Relaxed structures from a DFT study of the Lomer edge dislocation in Al (Fm-3m)

They can include metastable forms and reference structures, such as a clean host or a free molecule. Learned potentials proposed many of the starting structures, and made any amorphous part.

A clean dipole's atoms and cell (Al645), relaxed in PBEsol:
645
Lattice="61.376 0 0 1.4275 60.2802 0 0 0 2.8393" pbc="T T T"
Al 39.407 1.734 1.414
Al 42.307 1.687 1.415
Al 45.2 1.667 1.415
Al 48.093 1.679 1.415
Al 50.991 1.719 1.415
Al 36.493 1.8 1.414
Al 53.902 1.777 1.415
Al 33.565 1.881 1.414
Al 56.826 1.851 1.414
Al 59.755 1.925 1.414
Al 1.312 2.003 1.413
Al 30.633 1.964 1.413
Al 4.25 2.085 1.413
Al 24.753 2.139 1.413
Al 27.694 2.052 1.413
Al 7.19 2.167 1.413
Al 21.799 2.245 1.413
Al 10.138 2.262 1.413
Al 13.061 2.327 1.412
Al 15.968 2.349 1.413
Al 18.875 2.317 1.413
Al 39.441 5.721 1.414
Al 42.325 5.688 1.414
Al 45.205 5.675 1.414
Al 48.084 5.681 1.415
Al 50.967 5.707 1.414
Al 53.857 5.749 1.414
Al 33.647 5.83 1.413
Al 36.55 5.769 1.414
Al 56.756 5.802 1.414
Al 1.204 5.932 1.413
Al 30.735 5.899 1.413
Al 59.665 5.865 1.414
Al 4.131 6.009 1.413
Al 27.812 5.979 1.413
Al 7.07 6.092 1.413
Al 24.876 6.065 1.413
Al 10.024 6.181 1.412
Al 21.928 6.152 1.413
Al 13.035 6.333 1.413
Al 18.902 6.326 1.413
Al 15.97 6.386 1.413
Al 39.478 9.719 1.414
Al 42.345 9.694 1.414
Al 45.211 9.683 1.414
Al 48.077 9.687 1.414
Al 50.944 9.706 1.414
Al 53.815 9.736 1.414
Al 33.729 9.803 1.414
Al 36.606 9.755 1.414
Al 56.691 9.777 1.414
Al 59.573 9.827 1.414
Al 1.088 9.884 1.413
Al 3.985 9.946 1.413
Al 27.951 9.923 1.413
Al 30.844 9.86 1.413
Al 6.898 10.019 1.413
Al 25.044 9.997 1.413
Al 9.827 10.104 1.412
Al 19.186 10.143 1.413
Al 22.12 10.082 1.413
Al 12.78 10.183 1.413
Al 15.955 10.482 1.414
Al 16.005 13.458 1.416
Al 39.518 13.73 1.414
Al 42.368 13.708 1.414
Al 45.217 13.698 1.414
Al 48.068 13.7 1.414
Al 50.919 13.715 1.414
Al 53.77 13.741 1.414
Al 33.818 13.803 1.414
Al 36.668 13.762 1.414
Al 56.624 13.777 1.414
Al 59.476 13.82 1.414
Al 0.957 13.869 1.413
Al 3.813 13.926 1.413
Al 28.111 13.909 1.413
Al 30.965 13.852 1.413
Al 6.677 13.99 1.413
Al 22.368 14.049 1.413
Al 25.249 13.973 1.413
Al 9.557 14.068 1.412
Al 12.461 14.18 1.412
Al 19.454 14.152 1.413
Al 15.944 16.069 1.408
Al 42.391 17.734 1.414
Al 45.224 17.723 1.414
Al 48.058 17.724 1.414
Al 50.892 17.739 1.414
Al 33.909 17.836 1.414
Al 36.732 17.792 1.414
Al 39.56 17.757 1.414
Al 53.725 17.765 1.414
Al 56.554 17.802 1.414
Al 59.379 17.847 1.413
Al 0.821 17.901 1.413
Al 28.286 17.949 1.413
Al 31.093 17.888 1.414
Al 3.628 17.964 1.413
Al 6.422 18.036 1.412
Al 25.492 18.019 1.413
Al 9.191 18.129 1.412
Al 22.72 18.109 1.413
Al 19.977 18.229 1.413
Al 11.932 18.254 1.412
Al 17.289 18.444 1.412
Al 14.622 18.46 1.411
Al 36.787 21.844 1.414
Al 39.596 21.802 1.414
Al 42.411 21.773 1.414
Al 45.229 21.758 1.414
Al 48.05 21.759 1.414
Al 50.869 21.775 1.414
Al 53.685 21.806 1.414
Al 56.495 21.85 1.414
Al 33.986 21.897 1.414
Al 59.298 21.905 1.413
Al 0.715 21.97 1.413
Al 3.498 22.044 1.413
Al 28.412 22.033 1.413
Al 31.194 21.96 1.414
Al 6.269 22.13 1.413
Al 25.641 22.117 1.413
Al 9.03 22.233 1.412
Al 22.881 22.218 1.413
Al 20.128 22.338 1.412
Al 11.785 22.35 1.412
Al 14.56 22.438 1.412
Al 17.357 22.433 1.412
Al 42.424 25.818 1.414
Al 45.233 25.799 1.414
Al 48.043 25.799 1.414
Al 50.852 25.819 1.414
Al 36.826 25.91 1.414
Al 39.621 25.856 1.414
Al 53.656 25.858 1.414
Al 56.453 25.912 1.414
Al 31.257 26.049 1.414
Al 34.038 25.975 1.414
Al 59.243 25.979 1.414
Al 0.649 26.054 1.413
Al 3.426 26.135 1.413
Al 28.481 26.128 1.413
Al 6.2 26.221 1.413
Al 25.709 26.213 1.413
Al 8.974 26.311 1.413
Al 22.936 26.303 1.413
Al 11.758 26.388 1.412
Al 14.556 26.43 1.412
Al 17.358 26.428 1.412
Al 20.155 26.382 1.413
Al 45.233 29.833 1.414
Al 48.039 29.833 1.414
Al 39.638 29.914 1.414
Al 42.431 29.862 1.414
Al 50.842 29.86 1.414
Al 53.637 29.912 1.414
Al 36.852 29.984 1.414
Al 56.424 29.982 1.414
Al 31.296 30.141 1.414
Al 34.073 30.062 1.414
Al 59.205 30.061 1.414
Al 61.984 30.141 1.413
Al 3.387 30.222 1.413
Al 28.519 30.22 1.413
Al 6.167 30.3 1.413
Al 25.74 30.297 1.413
Al 8.955 30.37 1.413
Al 11.75 30.422 1.413
Al 14.553 30.449 1.412
Al 17.359 30.449 1.413
Al 20.161 30.42 1.413
Al 22.954 30.368 1.413
Al 42.437 33.9 1.414
Al 45.233 33.854 1.414
Al 48.036 33.852 1.415
Al 50.834 33.895 1.414
Al 39.656 33.979 1.414
Al 53.617 33.971 1.414
Al 36.883 34.068 1.414
Al 56.392 34.061 1.414
Al 59.165 34.148 1.414
Al 31.335 34.233 1.414
Al 34.111 34.154 1.414
Al 61.942 34.229 1.414
Al 3.349 34.304 1.413
Al 28.554 34.307 1.413
Al 6.138 34.37 1.413
Al 8.935 34.425 1.413
Al 22.971 34.426 1.413
Al 25.766 34.372 1.413
Al 11.74 34.463 1.413
Al 14.549 34.483 1.413
Al 17.359 34.483 1.413
Al 20.168 34.464 1.413
Al 45.235 37.849 1.414
Al 48.032 37.845 1.415
Al 42.464 37.944 1.414
Al 50.807 37.932 1.415
Al 53.562 38.05 1.415
Al 39.711 38.064 1.414
Al 34.18 38.249 1.414
Al 36.951 38.165 1.414
Al 56.323 38.152 1.414
Al 59.094 38.238 1.414
Al 31.398 38.322 1.413
Al 61.877 38.313 1.414
Al 3.294 38.378 1.413
Al 6.097 38.433 1.413
Al 25.805 38.438 1.413
Al 28.606 38.385 1.413
Al 8.907 38.476 1.413
Al 11.723 38.507 1.413
Al 14.542 38.523 1.413
Al 17.363 38.524 1.413
Al 20.181 38.509 1.413
Al 22.996 38.48 1.413
Al 45.302 41.838 1.414
Al 47.97 41.822 1.415
Al 50.659 42.029 1.415
Al 42.615 42.053 1.414
Al 39.872 42.173 1.414
Al 53.4 42.153 1.415
Al 56.17 42.247 1.415
Al 34.306 42.333 1.414
Al 37.1 42.263 1.414
Al 58.964 42.319 1.414
Al 3.213 42.435 1.414
Al 28.683 42.446 1.413
Al 31.499 42.394 1.413
Al 61.771 42.381 1.414
Al 6.038 42.48 1.413
Al 8.867 42.517 1.413
Al 11.7 42.543 1.413
Al 20.201 42.548 1.413
Al 23.032 42.525 1.413
Al 25.86 42.49 1.413
Al 14.534 42.558 1.413
Al 17.368 42.56 1.413
Al 46.648 44.214 1.413
Al 43.137 46.13 1.414
Al 50.131 46.102 1.415
Al 40.224 46.233 1.414
Al 53.034 46.214 1.415
Al 37.343 46.309 1.414
Al 55.915 46.293 1.414
Al 31.627 46.43 1.414
Al 34.481 46.373 1.414
Al 58.778 46.356 1.414
Al 61.635 46.413 1.414
Al 3.116 46.462 1.413
Al 5.968 46.506 1.413
Al 8.822 46.541 1.413
Al 25.924 46.52 1.413
Al 28.773 46.479 1.413
Al 11.673 46.567 1.413
Al 14.524 46.582 1.413
Al 17.375 46.584 1.413
Al 20.224 46.574 1.413
Al 23.074 46.552 1.413
Al 46.588 46.824 1.416
Al 46.637 49.8 1.415
Al 43.406 50.139 1.415
Al 49.813 50.1 1.415
Al 40.472 50.2 1.414
Al 52.765 50.179 1.415
Al 37.548 50.285 1.414
Al 55.694 50.263 1.415
Al 58.607 50.336 1.414
Al 31.748 50.422 1.414
Al 34.641 50.359 1.414
Al 61.504 50.398 1.414
Al 3.019 50.455 1.413
Al 5.901 50.505 1.413
Al 8.777 50.546 1.413
Al 25.986 50.527 1.413
Al 28.863 50.479 1.414
Al 11.648 50.576 1.413
Al 14.515 50.595 1.413
Al 17.381 50.599 1.413
Al 20.247 50.589 1.413
Al 23.114 50.563 1.413
Al 46.622 53.897 1.415
Al 49.557 53.949 1.415
Al 43.69 53.956 1.415
Al 40.664 54.13 1.415
Al 52.568 54.101 1.415
Al 37.716 54.217 1.414
Al 55.522 54.19 1.415
Al 34.78 54.303 1.414
Al 58.461 54.273 1.414
Al 61.387 54.35 1.414
Al 2.927 54.418 1.413
Al 31.856 54.383 1.414
Al 5.836 54.481 1.413
Al 8.735 54.533 1.413
Al 26.042 54.513 1.414
Al 28.945 54.452 1.414
Al 11.625 54.575 1.413
Al 14.508 54.601 1.413
Al 17.387 54.607 1.413
Al 20.267 54.594 1.413
Al 23.151 54.561 1.413
Al 46.624 57.933 1.415
Al 40.793 58.037 1.414
Al 43.716 57.965 1.415
Al 49.531 57.955 1.415
Al 52.454 58.02 1.415
Al 37.839 58.143 1.414
Al 55.402 58.116 1.415
Al 34.898 58.23 1.414
Al 58.342 58.197 1.414
Al 31.959 58.318 1.414
Al 61.28 58.279 1.414
Al 2.837 58.358 1.413
Al 5.766 58.432 1.413
Al 29.027 58.401 1.414
Al 8.69 58.505 1.413
Al 23.185 58.548 1.413
Al 26.099 58.482 1.413
Al 11.601 58.563 1.413
Al 14.499 58.603 1.413
Al 17.392 58.616 1.413
Al 20.285 58.595 1.413
Al 29.113 0.045 2.833
Al 61.27 0.001 2.833
Al 2.83 0.081 2.833
Al 26.176 0.13 2.833
Al 5.763 0.16 2.832
Al 8.699 0.24 2.832
Al 23.237 0.22 2.833
Al 11.614 0.303 2.832
Al 14.517 0.336 2.832
Al 17.416 0.332 2.833
Al 20.319 0.29 2.833
Al 40.871 3.705 2.834
Al 43.76 3.676 2.834
Al 46.645 3.672 2.834
Al 49.533 3.694 2.834
Al 52.428 3.735 2.834
Al 35.066 3.816 2.833
Al 37.974 3.752 2.834
Al 55.333 3.791 2.834
Al 32.146 3.889 2.833
Al 58.249 3.857 2.834
Al 61.172 3.928 2.833
Al 2.726 4.006 2.833
Al 29.218 3.971 2.833
Al 5.665 4.089 2.832
Al 23.334 4.148 2.833
Al 26.279 4.059 2.833
Al 8.612 4.176 2.832
Al 11.584 4.292 2.832
Al 17.425 4.348 2.833
Al 20.354 4.279 2.833
Al 14.514 4.353 2.832
Al 38.019 7.738 2.834
Al 40.897 7.702 2.834
Al 43.772 7.682 2.834
Al 46.644 7.679 2.834
Al 49.517 7.693 2.834
Al 52.395 7.722 2.834
Al 32.239 7.844 2.833
Al 35.133 7.785 2.833
Al 55.28 7.762 2.834
Al 58.171 7.813 2.834
Al 2.603 7.938 2.833
Al 29.335 7.91 2.833
Al 61.071 7.873 2.833
Al 5.525 8.012 2.832
Al 26.418 7.986 2.833
Al 8.462 8.095 2.832
Al 23.485 8.071 2.833
Al 11.421 8.187 2.832
Al 20.538 8.153 2.833
Al 14.489 8.398 2.832
Al 17.442 8.4 2.833
Al 38.067 11.738 2.834
Al 40.927 11.709 2.834
Al 43.785 11.693 2.834
Al 46.643 11.689 2.834
Al 49.502 11.7 2.834
Al 52.362 11.721 2.834
Al 32.339 11.824 2.833
Al 35.205 11.776 2.833
Al 55.225 11.754 2.834
Al 58.092 11.796 2.833
Al 60.962 11.845 2.833
Al 2.463 11.9 2.833
Al 26.589 11.943 2.833
Al 29.466 11.88 2.833
Al 5.344 11.962 2.832
Al 8.238 12.038 2.832
Al 23.699 12.019 2.833
Al 11.134 12.131 2.832
Al 20.806 12.111 2.833
Al 14 12.231 2.834
Al 17.952 12.168 2.834
Al 40.959 15.729 2.834
Al 43.8 15.712 2.834
Al 46.642 15.708 2.834
Al 49.484 15.717 2.834
Al 52.326 15.737 2.834
Al 32.446 15.839 2.833
Al 35.282 15.794 2.833
Al 38.119 15.757 2.834
Al 55.168 15.767 2.834
Al 58.008 15.807 2.833
Al 2.304 15.908 2.833
Al 29.615 15.892 2.833
Al 60.846 15.853 2.833
Al 5.131 15.969 2.832
Al 7.953 16.039 2.832
Al 23.963 16.021 2.833
Al 26.787 15.952 2.833
Al 10.757 16.139 2.832
Al 21.153 16.115 2.833
Al 13.547 16.289 2.83
Al 18.353 16.26 2.831
Al 43.814 19.744 2.834
Al 46.64 19.738 2.834
Al 49.467 19.747 2.834
Al 35.355 19.838 2.834
Al 38.17 19.795 2.834
Al 40.99 19.763 2.834
Al 52.292 19.768 2.834
Al 55.114 19.802 2.833
Al 57.93 19.847 2.833
Al 32.549 19.891 2.834
Al 60.738 19.902 2.833
Al 2.159 19.966 2.832
Al 4.945 20.039 2.832
Al 26.966 20.025 2.833
Al 29.752 19.953 2.834
Al 7.714 20.129 2.832
Al 24.197 20.113 2.833
Al 10.465 20.239 2.832
Al 21.446 20.22 2.832
Al 13.198 20.397 2.832
Al 18.716 20.381 2.832
Al 15.959 20.473 2.832
Al 38.209 23.85 2.834
Al 41.014 23.81 2.834
Al 43.825 23.785 2.834
Al 46.639 23.777 2.834
Al 49.453 23.786 2.834
Al 52.265 23.812 2.834
Al 35.411 23.904 2.834
Al 55.071 23.854 2.834
Al 57.871 23.909 2.833
Al 2.068 24.049 2.833
Al 29.84 24.041 2.833
Al 32.621 23.968 2.834
Al 60.661 23.975 2.833
Al 4.843 24.132 2.832
Al 27.065 24.122 2.833
Al 7.612 24.224 2.832
Al 24.298 24.213 2.832
Al 10.38 24.325 2.832
Al 21.532 24.315 2.832
Al 13.16 24.407 2.832
Al 15.958 24.436 2.832
Al 18.755 24.401 2.832
Al 43.83 27.826 2.834
Al 46.637 27.815 2.834
Al 49.444 27.826 2.834
Al 38.234 27.914 2.834
Al 41.028 27.86 2.834
Al 52.247 27.86 2.834
Al 55.043 27.914 2.834
Al 35.448 27.98 2.834
Al 57.831 27.981 2.834
Al 2.016 28.138 2.833
Al 29.89 28.134 2.833
Al 32.667 28.055 2.833
Al 60.613 28.057 2.833
Al 4.793 28.221 2.833
Al 27.114 28.216 2.833
Al 7.572 28.304 2.832
Al 24.337 28.298 2.833
Al 10.357 28.375 2.832
Al 13.153 28.425 2.832
Al 15.956 28.441 2.832
Al 18.759 28.422 2.832
Al 21.554 28.371 2.832
Al 46.635 31.841 2.834
Al 41.038 31.911 2.834
Al 43.833 31.86 2.834
Al 49.439 31.857 2.834
Al 52.235 31.907 2.834
Al 38.255 31.984 2.834
Al 55.02 31.979 2.834
Al 32.702 32.148 2.833
Al 35.478 32.066 2.834
Al 57.799 32.062 2.834
Al 60.576 32.145 2.833
Al 1.979 32.225 2.833
Al 29.925 32.226 2.833
Al 4.761 32.301 2.833
Al 27.144 32.301 2.833
Al 7.549 32.368 2.832
Al 10.345 32.423 2.832
Al 21.564 32.422 2.832
Al 24.358 32.368 2.833
Al 13.148 32.456 2.832
Al 15.955 32.467 2.832
Al 18.762 32.456 2.832
Al 46.634 35.846 2.834
Al 43.837 35.881 2.834
Al 49.432 35.875 2.834
Al 41.059 35.967 2.834
Al 52.212 35.957 2.834
Al 38.294 36.069 2.834
Al 54.98 36.058 2.834
Al 32.752 36.241 2.833
Al 35.527 36.16 2.834
Al 57.748 36.15 2.834
Al 60.523 36.233 2.834
Al 1.93 36.308 2.833
Al 29.971 36.314 2.833
Al 4.721 36.374 2.833
Al 7.521 36.429 2.833
Al 24.383 36.432 2.832
Al 27.181 36.378 2.833
Al 10.327 36.47 2.833
Al 13.139 36.496 2.832
Al 15.953 36.505 2.832
Al 18.767 36.497 2.832
Al 21.578 36.472 2.832
Al 46.633 39.809 2.834
Al 43.876 39.901 2.834
Al 49.394 39.886 2.834
Al 52.127 40.044 2.834
Al 41.146 40.062 2.834
Al 38.394 40.169 2.834
Al 54.878 40.153 2.834
Al 57.647 40.243 2.834
Al 32.84 40.328 2.833
Al 35.625 40.257 2.833
Al 60.432 40.317 2.834
Al 1.854 40.381 2.834
Al 4.662 40.435 2.833
Al 27.237 40.444 2.833
Al 30.043 40.391 2.833
Al 7.478 40.48 2.833
Al 10.3 40.514 2.833
Al 13.125 40.535 2.832
Al 15.952 40.544 2.832
Al 18.778 40.538 2.832
Al 21.602 40.519 2.832
Al 24.422 40.487 2.833
Al 44.238 44.022 2.833
Al 49.045 43.993 2.834
Al 51.834 44.143 2.835
Al 41.439 44.167 2.834
Al 54.639 44.243 2.834
Al 35.805 44.33 2.833
Al 38.629 44.261 2.834
Al 57.46 44.314 2.834
Al 1.746 44.429 2.833
Al 30.145 44.443 2.833
Al 32.977 44.39 2.833
Al 60.288 44.375 2.834
Al 4.584 44.475 2.833
Al 7.424 44.515 2.833
Al 10.265 44.545 2.833
Al 24.473 44.525 2.833
Al 27.31 44.488 2.833
Al 13.108 44.566 2.833
Al 15.95 44.574 2.832
Al 18.792 44.57 2.832
Al 21.633 44.553 2.833
Al 44.64 48.113 2.835
Al 48.592 48.051 2.835
Al 41.786 48.171 2.834
Al 51.457 48.151 2.835
Al 54.354 48.244 2.834
Al 36.003 48.339 2.834
Al 38.893 48.263 2.834
Al 57.248 48.32 2.834
Al 1.63 48.437 2.833
Al 33.126 48.402 2.834
Al 60.129 48.382 2.834
Al 4.5 48.487 2.833
Al 7.367 48.528 2.833
Al 24.525 48.544 2.833
Al 27.387 48.506 2.833
Al 30.253 48.457 2.833
Al 10.23 48.561 2.833
Al 13.09 48.583 2.833
Al 15.949 48.593 2.833
Al 18.807 48.589 2.833
Al 21.665 48.573 2.833
Al 45.15 51.882 2.835
Al 48.102 51.884 2.835
Al 42.055 52.128 2.835
Al 51.171 52.096 2.835
Al 39.107 52.211 2.834
Al 54.13 52.187 2.835
Al 36.174 52.296 2.834
Al 57.068 52.27 2.834
Al 59.989 52.344 2.834
Al 1.521 52.409 2.833
Al 30.353 52.438 2.833
Al 33.257 52.372 2.834
Al 4.421 52.469 2.833
Al 7.312 52.52 2.833
Al 24.573 52.544 2.833
Al 27.459 52.497 2.833
Al 10.197 52.561 2.833
Al 13.075 52.59 2.833
Al 15.948 52.603 2.833
Al 18.82 52.6 2.833
Al 21.695 52.579 2.833
Al 45.167 55.934 2.835
Al 48.078 55.929 2.835
Al 42.237 56.003 2.834
Al 51.008 55.991 2.835
Al 39.258 56.134 2.834
Al 53.98 56.107 2.835
Al 36.313 56.223 2.834
Al 56.927 56.194 2.834
Al 33.374 56.311 2.834
Al 59.866 56.277 2.834
Al 1.42 56.354 2.833
Al 4.343 56.425 2.833
Al 30.446 56.392 2.834
Al 7.259 56.491 2.833
Al 10.164 56.548 2.832
Al 24.618 56.53 2.833
Al 27.526 56.466 2.833
Al 13.059 56.588 2.832
Al 15.947 56.61 2.832
Al 18.832 56.606 2.833
Al 21.721 56.577 2.833
Al 48.075 59.946 2.835
Al 42.272 59.992 2.834
Al 45.176 59.951 2.834
Al 50.978 59.979 2.834
Al 53.893 60.042 2.834
Al 39.355 60.062 2.834
Al 56.829 60.123 2.834
Al 33.479 60.237 2.833
Al 36.416 60.151 2.834
Al 59.762 60.201 2.834
